Relaxed surfaces of VB (Cmcm)

Miller indices refer to the conventional cell with roughly a = 3.1 Å, b = 8.1 Å, c = 3.0 Å. A slab's termination, or an adsorbate's site, needn't be the most stable one. Unless it was free, the lattice is the bulk crystal's, which may come from another functional.

A (010) slab (6 B and 6 V atoms), relaxed in RPBE:
12
Lattice="2.9841 0 0 0 3.065 0 0 0 25.02" pbc="T T F"
V 0.746 0 7.329
B 2.238 1.532 7.96
B 0.746 1.532 8.95
V 2.238 0 9.642
V 0.746 1.532 11.329
B 2.238 0 12.007
B 0.746 0 13.013
V 2.238 1.532 13.691
V 0.746 0 15.378
B 2.238 1.532 16.07
B 0.746 1.532 17.06
V 2.238 0 17.691

A (010) slab with CH3 added as an adsorbate (24 B, 1 C, 3 H and 24 V atoms), relaxed in RPBE with the first 24 atoms held:
52
Lattice="0 6.1299 0 -5.9683 -3.065 0 0 0 25.02" pbc="T T F"
V -5.222 0 6.079
V -2.238 0 6.079
V -5.222 3.065 6.079
V -2.238 3.065 6.079
B -3.73 -1.532 6.71
B -3.73 1.532 6.71
B -0.746 1.532 6.71
B -0.746 4.597 6.71
B -5.222 -1.532 7.7
B -5.222 1.532 7.7
B -2.238 1.532 7.7
B -2.238 4.597 7.7
V -3.73 0 8.392
V -0.746 0 8.392
V -3.73 3.065 8.392
V -0.746 3.065 8.392
V -5.222 -1.532 10.079
V -5.222 1.532 10.079
V -2.238 1.532 10.079
V -2.238 4.597 10.079
B -3.73 0 10.757
B -0.746 0 10.757
B -3.73 3.065 10.757
B -0.746 3.065 10.757
B -5.222 0 11.76
B -2.238 0 11.766
B -5.222 3.065 11.76
B -2.238 3.065 11.765
V -3.73 -1.534 12.441
V -3.73 1.534 12.441
V -0.746 1.532 12.441
V -0.746 4.598 12.441
V -5.221 0 14.11
V -2.243 0 14.143
V -5.22 3.065 14.106
V -2.233 3.065 14.139
B -3.724 -1.541 14.817
B -3.724 1.541 14.817
B -0.752 1.521 14.811
B -0.752 4.609 14.811
B -5.222 -1.5 15.754
B -5.222 1.5 15.754
B -2.238 1.531 15.837
B -2.238 4.599 15.837
V -3.749 0 16.408
V -0.734 3.065 16.395
V -0.599 0 16.49
V -3.879 3.065 16.539
C -5.054 3.065 18.397
H -0.207 0 18.563
H -4.722 -2.17 18.949
H -4.722 2.17 18.949
